Relaxed structures from a DFT study of S substituting for Ni at the (101) twin boundary in MnP-type NiSi

They can include metastable forms and reference structures, such as a clean host or a free molecule. Learned potentials proposed many of the starting structures, and made any amorphous part.

A periodic cell (111 Ni, 1 S and 112 Si atoms), relaxed in r2SCAN with the first 40 atoms held:
224
Lattice="6.6893 7.5588 0 -6.6893 7.5588 0 0 0 26.6576" pbc="T T T"
Si -4.18 5.128 0.208
Si 2.509 5.129 0.208
Si -0.836 4.463 0.3
Ni -2.244 6.385 0.345
Ni 0.572 6.385 0.345
Ni 4.445 6.385 0.345
Si -0.836 12.023 0.3
Ni 0.572 13.943 0.345
Ni -2.636 4.137 1.7
Ni 0.964 4.137 1.699
Ni -2.636 11.696 1.7
Ni 0.964 11.696 1.699
Si 0.841 1.821 1.822
Ni -4.182 7.773 1.778
Ni 2.507 7.773 1.778
Si -2.514 9.378 1.822
Si 0.841 9.38 1.822
Si 4.175 9.378 1.822
Ni -0.835 7.816 1.908
Ni 5.854 7.816 1.908
Ni -0.835 4.036 24.75
Ni -0.835 11.595 24.75
Si -2.514 5.599 24.836
Si 0.841 5.6 24.835
Si 4.175 5.599 24.836
Si 0.841 13.159 24.835
Ni 2.507 3.994 24.88
Ni 2.507 11.553 24.88
Ni -5.725 7.917 24.958
Ni -2.636 7.916 24.958
Ni 0.964 7.916 24.958
Ni 4.053 7.916 24.958
Ni -2.244 2.605 26.313
Ni 0.572 2.605 26.313
Ni -2.244 10.165 26.313
Ni 0.572 10.164 26.313
Si -0.836 8.243 26.357
Si 5.853 8.243 26.357
Si -4.18 8.908 26.449
Si 2.509 8.908 26.449
Si -2.507 6.306 2.58
Si 0.833 6.302 2.583
Si 4.183 6.303 2.581
Si 0.831 13.861 2.583
Si -0.838 4.372 3.184
Si -0.836 11.927 3.189
Si 2.507 4.404 3.311
Si 2.509 11.968 3.308
Si -4.182 8.867 3.825
Si 2.51 8.859 3.824
Si -0.84 1.301 3.88
Si -0.836 8.865 3.881
Ni -2.506 2.867 4.019
Ni 0.825 2.867 4.016
Ni -2.505 10.425 4.027
Ni 0.835 10.426 4.015
Ni -4.183 6.614 4.128
Ni -0.838 6.578 4.133
Ni 2.508 6.609 4.129
Ni -0.838 14.132 4.135
Ni 4.176 8.205 5.449
Ni -0.843 4.375 5.489
Ni 2.502 4.368 5.534
Ni -5.853 8.218 5.452
Ni -2.515 8.226 5.453
Ni 0.848 8.218 5.452
Ni -0.828 11.927 5.492
Ni 2.517 11.933 5.532
Si 4.182 5.938 5.678
Si -2.508 5.964 5.671
Si 0.834 5.957 5.682
Si 0.837 13.516 5.684
Si -2.507 2.848 6.277
Si 0.799 2.859 6.275
Si -2.507 10.43 6.304
Si 0.866 10.417 6.275
Si -4.192 8.502 7.021
Si -0.826 8.497 7.015
Si 2.515 8.484 7.035
Si 5.846 8.479 7.03
Si -4.163 5.41 7.627
Si -0.856 5.402 7.612
Si 2.489 5.409 7.636
Si -0.82 12.96 7.623
Ni 2.445 3.151 7.845
Ni -5.845 6.99 7.818
Ni -2.509 7.01 7.785
Ni 0.82 6.991 7.818
Ni 4.181 6.968 7.782
Ni -0.777 10.706 7.84
Ni -0.865 3.134 7.856
Ni 2.535 10.697 7.861
Ni -2.507 4.742 9.19
Ni 0.783 4.771 9.16
Si -2.51 10.014 9.193
Ni -2.508 12.27 9.184
Ni 0.886 12.329 9.16
Ni -4.203 8.5 9.311
Ni -0.816 8.5 9.312
Ni 2.517 8.46 9.309
Ni 5.843 8.46 9.309
Si 0.799 2.487 9.432
Si 0.87 10.046 9.432
Si 4.181 10.04 9.498
Si 4.181 6.883 10.015
Si -2.509 6.955 10.017
Si -5.851 6.962 10.122
Si 0.83 6.964 10.122
Si -4.175 5.041 10.744
Si -0.843 5.043 10.745
Si 2.455 5.049 10.706
Si -0.784 12.608 10.706
Ni 0.83 3.541 11.404
Ni 0.838 11.101 11.404
Si -0.859 1.961 11.518
Ni -2.509 3.581 11.532
Si -4.346 9.427 11.521
Si -0.676 9.429 11.52
Si 2.528 9.521 11.519
Ni -4.059 7.188 11.635
Ni -0.96 7.189 11.636
Ni 2.635 7.181 11.627
Ni 5.725 7.182 11.628
S -2.512 10.637 11.942
Ni -0.602 4.94 12.988
Ni 2.196 5.014 13.009
Si -5.854 6.871 13.044
Si 0.836 6.872 13.044
Ni 2.272 12.499 12.987
Ni -0.526 12.573 13.009
Si -2.51 6.202 13.124
Si 4.18 6.352 13.191
Si 4.18 10.087 13.54
Si 0.836 3.093 13.605
Si 0.835 10.652 13.605
Ni -0.624 1.164 13.684
Ni -4.544 8.695 13.72
Ni -0.474 8.697 13.719
Ni 2.293 8.723 13.684
Si -2.51 9.656 13.963
Ni -0.946 3.432 15.043
Ni 2.617 10.991 15.044
Ni 2.586 3.414 15.066
Ni -2.509 7.39 15.093
Ni -0.916 10.973 15.064
Si 2.54 5.719 15.187
Si -4.192 5.756 15.15
Si -0.828 5.754 15.152
Ni 4.179 7.356 15.186
Si -0.872 13.277 15.188
Ni -5.9 7.282 15.261
Ni 0.879 7.283 15.262
Si -0.838 1.276 15.933
Si 2.51 8.835 15.933
Si -4.231 8.793 15.961
Si -0.787 8.795 15.96
Si -2.508 3.168 16.648
Si 0.818 3.192 16.56
Si -2.508 10.712 16.645
Si 0.852 10.751 16.559
Si 0.848 6.247 17.238
Si -2.509 6.273 17.155
Si 4.181 6.253 17.209
Si 0.822 13.806 17.238
Ni -0.841 4.708 17.365
Ni 2.513 4.678 17.379
Ni -0.84 12.237 17.379
Ni 2.513 12.268 17.364
Ni 0.809 0.975 17.502
Ni -2.507 8.513 17.47
Ni 0.861 8.534 17.501
Ni 4.182 8.517 17.484
Ni -4.18 6.911 18.791
Ni -0.84 6.908 18.796
Ni 2.516 6.903 18.808
Ni 5.843 6.9 18.813
Ni -2.509 3.201 18.88
Ni 0.829 3.197 18.854
Ni -2.509 10.747 18.879
Ni 0.837 10.755 18.854
Si -0.844 1.607 19.045
Si -4.187 9.174 19.021
Si -0.833 9.166 19.034
Si 2.513 9.174 19.03
Si -0.838 4.705 19.637
Si 2.509 4.701 19.645
Si -0.837 12.255 19.649
Si 2.509 12.27 19.632
Si -5.857 6.634 20.367
Si -2.507 6.633 20.367
Si 0.832 6.634 20.367
Si 4.183 6.623 20.381
Si 0.832 2.168 20.979
Si -2.507 9.718 20.985
Si 0.839 9.727 20.979
Si 4.182 9.723 20.989
Ni -4.183 8.138 21.12
Ni 2.51 8.139 21.127
Ni -2.515 4.431 21.209
Ni 0.836 4.431 21.206
Ni -0.833 8.139 21.162
Ni 5.852 8.14 21.17
Ni -2.514 11.981 21.217
Ni 0.847 11.99 21.205
Ni -0.838 2.793 22.525
Ni -4.183 10.387 22.528
Ni -0.836 10.351 22.522
Ni 2.507 10.387 22.531
Ni -5.857 6.643 22.636
Ni -2.505 6.644 22.634
Ni 0.829 6.642 22.636
Ni 4.184 6.643 22.643
Si -4.181 5.081 22.834
Si -0.839 5.081 22.777
Si 2.506 5.08 22.833
Si -0.835 12.639 22.777
Si -4.182 8.182 23.346
Si 2.507 8.182 23.349
Si -0.836 8.145 23.469
Si 5.854 8.146 23.472
Si 0.833 2.522 24.075
Si -2.506 10.082 24.074
Si 0.832 10.081 24.075
Si 4.183 10.082 24.077

A periodic cell (111 Ni, 1 S and 112 Si atoms), relaxed in r2SCAN with the first 40 atoms held:
224
Lattice="6.6893 7.5588 0 -6.6893 7.5588 0 0 0 26.6576" pbc="T T T"
Si -4.18 5.128 0.208
Si 2.509 5.129 0.208
Si -0.836 4.463 0.3
Ni -2.244 6.385 0.345
Ni 0.572 6.385 0.345
Ni 4.445 6.385 0.345
Si -0.836 12.023 0.3
Ni 0.572 13.943 0.345
Ni -2.636 4.137 1.7
Ni 0.964 4.137 1.699
Ni -2.636 11.696 1.7
Ni 0.964 11.696 1.699
Si 0.841 1.821 1.822
Ni -4.182 7.773 1.778
Ni 2.507 7.773 1.778
Si -2.514 9.378 1.822
Si 0.841 9.38 1.822
Si 4.175 9.378 1.822
Ni -0.835 7.816 1.908
Ni 5.854 7.816 1.908
Ni -0.835 4.036 24.75
Ni -0.835 11.595 24.75
Si -2.514 5.599 24.836
Si 0.841 5.6 24.835
Si 4.175 5.599 24.836
Si 0.841 13.159 24.835
Ni 2.507 3.994 24.88
Ni 2.507 11.553 24.88
Ni -5.725 7.917 24.958
Ni -2.636 7.916 24.958
Ni 0.964 7.916 24.958
Ni 4.053 7.916 24.958
Ni -2.244 2.605 26.313
Ni 0.572 2.605 26.313
Ni -2.244 10.165 26.313
Ni 0.572 10.164 26.313
Si -0.836 8.243 26.357
Si 5.853 8.243 26.357
Si -4.18 8.908 26.449
Si 2.509 8.908 26.449
Si -2.505 6.304 2.583
Si 0.833 6.302 2.581
Si 4.182 6.303 2.582
Si 0.833 13.864 2.581
Si -0.838 4.368 3.189
Si -0.836 11.931 3.184
Si 2.509 4.404 3.311
Si 2.507 11.968 3.308
Si -4.18 8.866 3.825
Si 2.505 8.859 3.823
Si -0.837 1.307 3.881
Si -0.833 8.86 3.881
Ni -2.51 2.866 4.016
Ni 0.831 2.866 4.027
Ni -2.499 10.426 4.015
Ni 0.831 10.426 4.018
Ni -4.181 6.614 4.128
Ni -0.836 6.573 4.135
Ni 2.507 6.609 4.13
Ni -0.837 14.137 4.133
Ni 0.842 8.205 5.45
Ni -0.841 4.368 5.492
Ni 2.517 4.368 5.534
Ni -5.847 8.226 5.453
Ni -2.508 8.217 5.452
Ni 4.169 8.218 5.452
Ni -0.827 11.934 5.489
Ni 2.501 11.933 5.532
Si 0.836 5.938 5.678
Si -2.508 5.956 5.682
Si 4.184 5.956 5.683
Si 0.836 13.523 5.672
Si 0.833 2.871 6.304
Si -2.473 10.417 6.274
Si 0.832 10.407 6.277
Si 4.151 10.418 6.276
Si -4.17 8.502 7.021
Si -0.83 8.478 7.03
Si 2.502 8.484 7.035
Si 5.842 8.496 7.016
Si -4.201 5.41 7.626
Si -0.855 5.401 7.623
Si 2.526 5.408 7.636
Si -0.819 12.961 7.612
Ni -0.896 3.148 7.84
Ni 2.57 3.15 7.846
Ni -5.855 7.01 7.785
Ni -2.52 6.989 7.818
Ni 0.834 6.967 7.783
Ni 4.192 6.99 7.818
Ni -0.81 10.693 7.857
Ni 2.479 10.696 7.86
Si 0.836 2.454 9.194
Ni 0.837 4.71 9.185
Ni -2.558 4.77 9.16
Ni -2.455 12.329 9.16
Ni 0.834 12.301 9.189
Ni -4.158 8.499 9.312
Ni -0.827 8.459 9.309
Ni 2.498 8.46 9.309
Ni 5.831 8.499 9.311
Si -2.472 10.045 9.433
Si 4.145 10.046 9.43
Si 0.835 10.04 9.498
Si 0.835 6.882 10.016
Si -5.854 6.955 10.017
Si -2.512 6.961 10.121
Si 4.186 6.963 10.121
Si -4.188 5.041 10.744
Si -0.888 5.048 10.706
Si 2.563 5.049 10.706
Si -0.829 12.601 10.745
Ni -2.514 3.541 11.404
Ni -2.504 11.101 11.405
Si -0.998 1.87 11.519
Si -4.018 9.428 11.52
Si -0.815 9.52 11.518
Si 2.486 9.52 11.518
Ni 0.835 11.139 11.531
Ni -4.303 7.188 11.634
Ni -0.71 7.181 11.628
Ni 2.382 7.181 11.627
Ni 5.975 7.189 11.636
S 0.837 3.078 11.945
Ni -3.948 4.94 12.987
Ni -1.148 5.015 13.009
Ni 2.82 5.014 13.009
Si -2.51 6.871 13.045
Si 4.181 6.872 13.045
Ni -1.07 12.499 12.988
Si 0.836 13.765 13.125
Si 0.837 6.354 13.19
Si 0.836 10.09 13.539
Si -2.509 3.094 13.605
Si -2.509 10.652 13.606
Ni -3.817 8.696 13.72
Ni -1.05 8.723 13.684
Ni 2.721 8.723 13.684
Ni 5.489 8.696 13.719
Si 0.836 2.097 13.964
Ni -0.726 10.992 15.044
Ni 2.399 10.991 15.044
Ni -0.759 3.414 15.065
Ni 2.431 3.414 15.066
Ni -5.854 7.391 15.093
Si -0.804 5.718 15.188
Si 2.473 5.719 15.187
Si -4.172 5.756 15.15
Ni 0.834 7.356 15.187
Si -0.847 13.314 15.151
Ni -2.464 7.283 15.263
Ni 4.136 7.282 15.262
Si -0.834 8.836 15.933
Si 2.506 8.834 15.933
Si -0.886 1.235 15.96
Si -4.13 8.794 15.961
Si -2.526 3.191 16.56
Si 0.835 3.153 16.645
Si 0.835 10.727 16.649
Si -2.49 10.751 16.56
Si -2.495 6.247 17.239
Si 4.168 6.247 17.238
Si 0.836 6.253 17.209
Si 0.836 13.832 17.155
Ni -0.832 4.677 17.38
Ni 2.505 4.678 17.38
Ni -0.831 12.267 17.365
Ni 2.504 12.268 17.364
Ni 0.835 0.954 17.47
Ni -2.48 8.534 17.502
Ni 0.835 8.516 17.484
Ni 4.156 8.534 17.502
Ni -4.185 6.911 18.791
Ni -0.828 6.9 18.812
Ni 2.499 6.903 18.808
Ni 5.855 6.908 18.796
Ni -2.513 3.197 18.854
Ni 0.834 3.188 18.879
Ni -2.505 10.755 18.854
Ni 0.834 10.759 18.881
Si -0.842 1.607 19.034
Si -4.178 9.173 19.021
Si -0.831 9.166 19.044
Si 2.501 9.174 19.031
Si -0.836 4.695 19.65
Si 2.508 4.701 19.645
Si -0.835 12.264 19.637
Si 2.507 12.27 19.632
Si -5.857 6.633 20.367
Si -2.506 6.634 20.367
Si 0.833 6.623 20.381
Si 4.183 6.634 20.367
Si 0.836 2.159 20.985
Si -2.504 9.726 20.98
Si 0.836 9.724 20.989
Si 4.179 9.727 20.979
Ni -4.178 8.138 21.12
Ni 2.508 8.139 21.127
Ni -2.52 4.431 21.205
Ni 0.841 4.423 21.218
Ni -0.834 8.14 21.17
Ni 5.851 8.139 21.163
Ni -2.509 11.989 21.205
Ni 0.842 11.99 21.209
Ni -0.839 2.792 22.522
Ni -4.18 10.387 22.528
Ni -0.838 10.351 22.526
Ni 2.508 10.387 22.531
Ni -5.859 6.644 22.634
Ni -2.506 6.642 22.636
Ni 0.831 6.643 22.643
Ni 4.186 6.642 22.636
Si -4.183 5.081 22.833
Si -0.839 5.08 22.776
Si 2.51 5.08 22.833
Si -0.836 12.64 22.777
Si -4.181 8.182 23.346
Si 2.509 8.182 23.35
Si -0.838 8.146 23.472
Si 5.852 8.146 23.469
Si 0.832 2.522 24.074
Si -2.507 10.082 24.076
Si 0.832 10.081 24.076
Si 4.184 10.082 24.076

A slab (111 Ni, 1 S and 112 Si atoms), relaxed in r2SCAN with the first 40 atoms held:
224
Lattice="6.6893 7.5588 0 -6.6893 7.5588 0 0 0 38.27" pbc="T T F"
Ni -0.835 4.032 16.086
Ni -0.835 11.591 16.086
Ni 2.51 3.987 16.232
Si -2.513 5.596 16.167
Si 0.843 5.596 16.166
Si 4.176 5.596 16.167
Ni 2.51 11.546 16.232
Si 0.843 13.155 16.166
Ni -5.717 7.916 16.297
Ni -2.641 7.917 16.297
Ni 0.972 7.916 16.297
Ni 4.048 7.916 16.297
Ni -2.233 2.606 17.647
Ni 0.563 2.605 17.648
Ni -2.233 10.165 17.647
Ni 0.563 10.163 17.648
Si -0.835 8.24 17.679
Si 5.854 8.24 17.679
Si -4.179 8.942 17.774
Si 2.51 8.942 17.774
Si -4.178 5.164 18.203
Si 2.511 5.164 18.203
Si -0.835 4.461 18.295
Ni -2.232 6.383 18.331
Ni 0.562 6.382 18.329
Ni 4.457 6.383 18.331
Si -0.835 12.02 18.295
Ni 0.562 13.941 18.329
Ni -2.638 4.144 19.686
Ni 0.971 4.143 19.681
Ni -2.638 11.704 19.686
Ni 0.971 11.702 19.681
Si 0.845 1.825 19.814
Ni -4.18 7.777 19.752
Ni 2.509 7.777 19.752
Si -2.514 9.383 19.81
Si 0.845 9.383 19.814
Si 4.175 9.383 19.81
Ni -0.833 7.823 19.89
Ni 5.856 7.823 19.89
Ni -0.836 3.482 6.493
Ni 2.509 3.48 6.497
Si -4.18 5.72 6.548
Si 2.511 5.721 6.549
Ni -5.849 7.279 6.548
Ni -2.512 7.279 6.549
Ni 0.841 7.279 6.548
Ni 4.18 7.279 6.549
Ni -0.835 11.04 6.493
Ni 2.509 11.038 6.497
Si -0.836 5.725 6.551
Si -0.835 13.282 6.551
Si -0.835 1.273 7.085
Si -4.181 8.832 7.094
Si -0.836 8.831 7.086
Si 2.51 8.832 7.095
Si -2.506 3.148 7.88
Si 0.835 3.147 7.88
Si -2.506 10.706 7.88
Si 0.835 10.705 7.88
Si -2.507 6.267 8.539
Si 0.837 6.268 8.538
Si 4.184 6.267 8.539
Si 0.836 13.826 8.539
Ni -0.835 4.716 8.749
Ni 2.51 4.716 8.748
Ni -0.835 12.274 8.749
Ni 2.509 12.275 8.748
Ni 0.831 0.974 8.788
Ni -2.503 8.533 8.788
Ni 0.832 8.533 8.789
Ni 4.187 8.533 8.788
Ni -4.18 6.922 10.15
Ni 2.51 6.922 10.15
Ni -2.508 3.211 10.178
Ni 0.836 3.211 10.178
Ni -0.835 6.919 10.156
Ni 5.854 6.919 10.156
Ni -2.508 10.769 10.178
Ni 0.836 10.769 10.178
Si -0.837 1.619 10.32
Si -4.181 9.183 10.303
Si -0.837 9.177 10.319
Si 2.509 9.183 10.303
Si -0.834 4.713 10.988
Si 2.511 4.719 10.983
Si -0.834 12.272 10.988
Si 2.511 12.278 10.983
Si -5.854 6.637 11.704
Si -2.505 6.638 11.705
Si 0.835 6.637 11.704
Si 4.184 6.638 11.705
Si 0.837 2.176 12.283
Si -2.505 9.734 12.283
Si 0.837 9.734 12.283
Si 4.184 9.734 12.283
Ni -4.18 8.157 12.445
Ni 2.51 8.157 12.446
Ni -0.833 8.155 12.488
Ni 5.856 8.155 12.488
Ni -2.512 4.43 12.55
Ni 0.845 4.431 12.551
Ni -2.512 11.989 12.551
Ni 0.845 11.99 12.551
Ni -0.836 2.787 13.849
Ni -0.836 10.346 13.848
Ni -4.181 10.383 13.854
Ni 2.509 10.383 13.854
Ni -5.858 6.643 13.975
Ni -2.504 6.643 13.975
Ni 0.832 6.643 13.975
Ni 4.186 6.643 13.975
Si -0.836 5.077 14.112
Si -0.835 12.636 14.112
Si -4.18 5.074 14.173
Si 2.509 5.074 14.173
Si -4.18 8.181 14.673
Si 2.51 8.181 14.674
Si -0.835 8.145 14.798
Si 5.854 8.145 14.798
Si 0.834 2.522 15.406
Si -2.506 10.081 15.405
Si 0.835 10.081 15.405
Si 4.183 10.08 15.405
Si -2.503 6.311 20.57
Si 0.839 6.308 20.57
Si 4.182 6.309 20.574
Si 0.828 13.866 20.569
Si -0.831 4.373 21.173
Si -0.836 11.931 21.183
Si 2.508 4.408 21.313
Si 2.508 11.968 21.294
Si -4.184 8.865 21.806
Si 2.512 8.861 21.814
Si -0.837 1.302 21.869
Si -0.832 8.867 21.866
Ni -2.502 2.868 22.003
Ni 0.829 2.87 22.009
Ni -2.505 10.43 22.008
Ni 0.834 10.428 22.009
Ni -4.185 6.613 22.111
Ni -0.829 6.577 22.124
Ni 2.509 6.611 22.134
Ni -0.84 14.133 22.131
Ni -5.851 8.217 23.439
Ni -2.515 8.222 23.422
Ni 0.845 8.222 23.445
Ni 4.181 8.206 23.443
Ni -0.828 4.37 23.481
Ni -0.833 11.935 23.497
Ni 2.51 11.917 23.515
Ni 2.504 4.388 23.55
Si -2.508 5.946 23.642
Si 0.832 5.968 23.698
Si 4.186 5.957 23.704
Si 0.841 13.514 23.668
Si -2.496 2.847 24.267
Si 0.826 2.861 24.282
Si -2.516 10.429 24.274
Si 0.841 10.419 24.283
Si -4.182 8.525 24.99
Si -0.841 8.507 24.998
Si 2.514 8.478 25.022
Si 5.857 8.48 25.025
Si -4.161 5.382 25.61
Si -0.839 5.385 25.62
Si -0.831 12.969 25.648
Si 2.485 5.432 25.691
Ni -2.513 6.993 25.719
Ni -5.823 6.986 25.791
Ni 0.798 6.993 25.83
Ni 4.188 6.981 25.828
Ni -0.848 10.712 25.833
Ni 2.533 10.68 25.844
Ni -0.843 3.133 25.851
Ni 2.499 3.171 25.85
Ni 0.88 12.315 27.14
Ni -2.499 4.699 27.179
Ni 0.804 4.771 27.238
Ni 4.16 4.799 27.216
Ni -4.144 8.541 27.247
Ni -0.894 8.495 27.271
Ni 2.514 8.478 27.277
Ni 5.875 8.473 27.296
Si 0.828 2.51 27.439
Si 0.823 10.017 27.37
Si 4.19 10.019 27.485
Si -2.481 10.136 27.487
Si -2.571 6.903 27.921
Si 4.186 6.944 28.128
Si -5.722 6.963 28.064
Si 0.679 6.992 28.14
Si -0.766 12.632 28.713
Si -4.151 5.015 28.763
Si -0.874 5.05 28.784
Si 2.458 5.061 28.886
Si -4.093 9.638 29.341
Ni 0.821 11.065 29.334
Si 2.462 9.529 29.431
Si -0.797 1.879 29.46
Ni 0.796 3.514 29.538
Ni 2.436 7.234 29.513
Ni 5.97 7.177 29.542
Si -0.907 9.536 29.493
Ni -2.48 3.504 29.606
Ni -1.215 7.223 29.636
Ni -4.003 7.255 29.612
Ni -2.463 11.244 29.589
Si 0.698 6.867 30.922
Ni -0.705 5.074 30.992
Si 4.129 6.943 30.96
Ni -0.405 12.472 30.979
Ni 2.14 12.481 30.953
Ni -5.206 8.993 31.109
Si -5.791 6.808 31.215
Si -2.666 6.109 31.262
Si -2.844 8.58 31.331
Ni 2.095 8.624 31.507
Ni -0.534 8.706 31.543
Si 4.025 9.751 31.473
Si 0.806 10.53 31.535
S 4.179 4.852 31.643
Ni 5.824 8.447 31.582
Si -0.04 3.05 31.688

A slab (112 Ni and 112 Si atoms), relaxed in r2SCAN with the first 40 atoms held:
224
Lattice="6.6893 7.5588 0 -6.6893 7.5588 0 0 0 38.27" pbc="T T F"
Ni -0.835 4.032 16.086
Ni -0.835 11.591 16.086
Ni 2.51 3.987 16.232
Si -2.513 5.596 16.167
Si 0.843 5.596 16.166
Si 4.176 5.596 16.167
Ni 2.51 11.546 16.232
Si 0.843 13.155 16.166
Ni -5.717 7.916 16.297
Ni -2.641 7.917 16.297
Ni 0.972 7.916 16.297
Ni 4.048 7.916 16.297
Ni -2.233 2.606 17.647
Ni 0.563 2.605 17.648
Ni -2.233 10.165 17.647
Ni 0.563 10.163 17.648
Si -0.835 8.24 17.679
Si 5.854 8.24 17.679
Si -4.179 8.942 17.774
Si 2.51 8.942 17.774
Si -4.178 5.164 18.203
Si 2.511 5.164 18.203
Si -0.835 4.461 18.295
Ni -2.232 6.383 18.331
Ni 0.562 6.382 18.329
Ni 4.457 6.383 18.331
Si -0.835 12.02 18.295
Ni 0.562 13.941 18.329
Ni -2.638 4.144 19.686
Ni 0.971 4.143 19.681
Ni -2.638 11.704 19.686
Ni 0.971 11.702 19.681
Si 0.845 1.825 19.814
Ni -4.18 7.777 19.752
Ni 2.509 7.777 19.752
Si -2.514 9.383 19.81
Si 0.845 9.383 19.814
Si 4.175 9.383 19.81
Ni -0.833 7.823 19.89
Ni 5.856 7.823 19.89
Ni -0.836 3.482 6.493
Ni 2.51 3.48 6.496
Si -4.179 5.721 6.549
Si 2.51 5.721 6.549
Ni -5.849 7.279 6.548
Ni -2.511 7.28 6.549
Ni 0.841 7.279 6.548
Ni 4.179 7.28 6.549
Ni -0.836 11.041 6.493
Ni 2.51 11.039 6.496
Si -0.835 5.725 6.551
Si -0.835 13.284 6.551
Si -0.836 1.273 7.086
Si -4.18 8.832 7.094
Si -0.836 8.832 7.086
Si 2.509 8.832 7.094
Si -2.506 3.148 7.881
Si 0.835 3.147 7.88
Si -2.506 10.707 7.881
Si 0.835 10.706 7.88
Si -2.506 6.268 8.539
Si 0.837 6.268 8.538
Si 4.183 6.268 8.539
Si 0.837 13.827 8.538
Ni -0.835 4.716 8.749
Ni 2.51 4.717 8.748
Ni -0.835 12.275 8.749
Ni 2.509 12.276 8.748
Ni 0.831 0.975 8.788
Ni -2.502 8.533 8.788
Ni 0.831 8.533 8.788
Ni 4.187 8.533 8.788
Ni -4.18 6.922 10.15
Ni 2.509 6.922 10.15
Ni -2.508 3.211 10.178
Ni 0.836 3.211 10.178
Ni -0.835 6.919 10.156
Ni 5.854 6.92 10.156
Ni -2.508 10.77 10.178
Ni 0.836 10.77 10.178
Si -0.837 1.619 10.32
Si -4.181 9.183 10.303
Si -0.837 9.178 10.32
Si 2.508 9.183 10.303
Si -0.834 4.714 10.988
Si 2.511 4.719 10.983
Si -0.834 12.272 10.988
Si 2.511 12.278 10.983
Si -5.854 6.638 11.704
Si -2.505 6.638 11.705
Si 0.835 6.638 11.704
Si 4.184 6.638 11.705
Si 0.837 2.176 12.283
Si -2.505 9.734 12.283
Si 0.837 9.735 12.283
Si 4.184 9.734 12.283
Ni -4.18 8.157 12.445
Ni 2.51 8.157 12.445
Ni -0.834 8.156 12.488
Ni 5.856 8.156 12.488
Ni -2.512 4.431 12.551
Ni 0.845 4.431 12.551
Ni -2.512 11.989 12.551
Ni 0.845 11.99 12.551
Ni -0.836 2.787 13.849
Ni -0.836 10.346 13.849
Ni -4.18 10.383 13.854
Ni 2.509 10.383 13.854
Ni -5.858 6.643 13.975
Ni -2.504 6.643 13.975
Ni 0.831 6.643 13.975
Ni 4.186 6.643 13.975
Si -0.835 5.077 14.112
Si -0.835 12.636 14.112
Si -4.18 5.075 14.173
Si 2.509 5.074 14.173
Si -4.18 8.181 14.673
Si 2.51 8.181 14.673
Si -0.835 8.146 14.798
Si 5.854 8.145 14.798
Si 0.835 2.522 15.405
Si -2.506 10.081 15.405
Si 0.835 10.081 15.405
Si 4.183 10.08 15.405
Si -2.504 6.309 20.571
Si 0.835 6.309 20.569
Si 4.186 6.31 20.571
Si 0.835 13.867 20.569
Si -0.833 4.371 21.179
Si -0.833 11.93 21.179
Si 2.51 4.409 21.303
Si 2.51 11.968 21.303
Si -4.178 8.864 21.805
Si 2.511 8.864 21.805
Si -0.833 1.306 21.869
Si -0.833 8.865 21.869
Ni -2.503 2.87 22.008
Ni 0.835 2.871 22.009
Ni -2.503 10.429 22.008
Ni 0.835 10.43 22.008
Ni -4.179 6.612 22.12
Ni -0.834 6.577 22.127
Ni 2.51 6.612 22.12
Ni -0.833 14.136 22.127
Ni -5.833 8.218 23.437
Ni -2.518 8.217 23.436
Ni 0.856 8.218 23.437
Ni 4.171 8.217 23.436
Ni -0.831 4.38 23.486
Ni 2.513 4.374 23.534
Ni -0.831 11.939 23.486
Ni 2.513 11.933 23.534
Si -2.501 5.955 23.677
Si 0.839 5.956 23.677
Si 4.188 5.955 23.677
Si 0.839 13.515 23.677
Si -2.499 2.866 24.278
Si 0.835 2.865 24.278
Si -2.499 10.425 24.278
Si 0.835 10.424 24.278
Si -0.831 0.946 24.973
Si -4.175 8.505 25.022
Si -0.831 8.505 24.973
Si 2.514 8.505 25.021
Si -4.177 5.414 25.643
Si -0.832 5.394 25.649
Si 2.512 5.414 25.642
Si -0.833 12.953 25.649
Ni -0.832 3.15 25.844
Ni -5.855 6.99 25.786
Ni -2.5 6.991 25.786
Ni 0.835 6.99 25.785
Ni 4.189 6.991 25.786
Ni -0.833 10.709 25.844
Ni 2.513 3.149 25.855
Ni 2.513 10.708 25.855
Ni -2.53 4.751 27.215
Ni 0.871 4.751 27.216
Ni 4.159 4.751 27.215
Ni -0.83 8.472 27.223
Ni 5.86 8.472 27.223
Ni 0.87 12.309 27.216
Ni -4.174 8.518 27.287
Ni 2.515 8.518 27.286
Si 0.865 2.515 27.456
Si -2.525 10.075 27.456
Si 0.864 10.074 27.455
Si 4.165 10.075 27.455
Si -5.824 6.959 28.049
Si -2.524 6.958 28.049
Si 0.865 6.959 28.048
Si 4.164 6.959 28.049
Si -0.829 5.066 28.746
Si -0.831 12.625 28.746
Si -4.174 5.005 28.835
Si 2.515 5.006 28.836
Si -0.83 1.897 29.245
Si -0.831 9.455 29.245
Ni -2.417 3.518 29.604
Ni 0.757 3.518 29.605
Ni -0.829 7.209 29.558
Ni 5.859 7.209 29.558
Ni -4.175 7.321 29.57
Ni 2.514 7.322 29.57
Si -4.175 9.599 29.639
Si 2.514 9.601 29.639
Ni -2.418 11.076 29.605
Ni 0.756 11.077 29.604
Ni 0.611 1.258 30.908
Ni -2.271 8.817 30.909
Ni 0.611 8.819 30.908
Ni 4.418 8.819 30.909
Ni -4.173 5.135 31.003
Ni -0.828 5.086 30.983
Ni 2.516 5.136 31.004
Ni -0.834 12.645 30.983
Si -2.486 6.559 31.164
Si 0.828 6.561 31.165
Si 4.202 6.563 31.165
Si 0.826 14.116 31.163
Si -0.829 2.961 31.494
Si -0.831 10.52 31.494
Si -4.175 8.236 31.947
Si 2.515 8.24 31.948
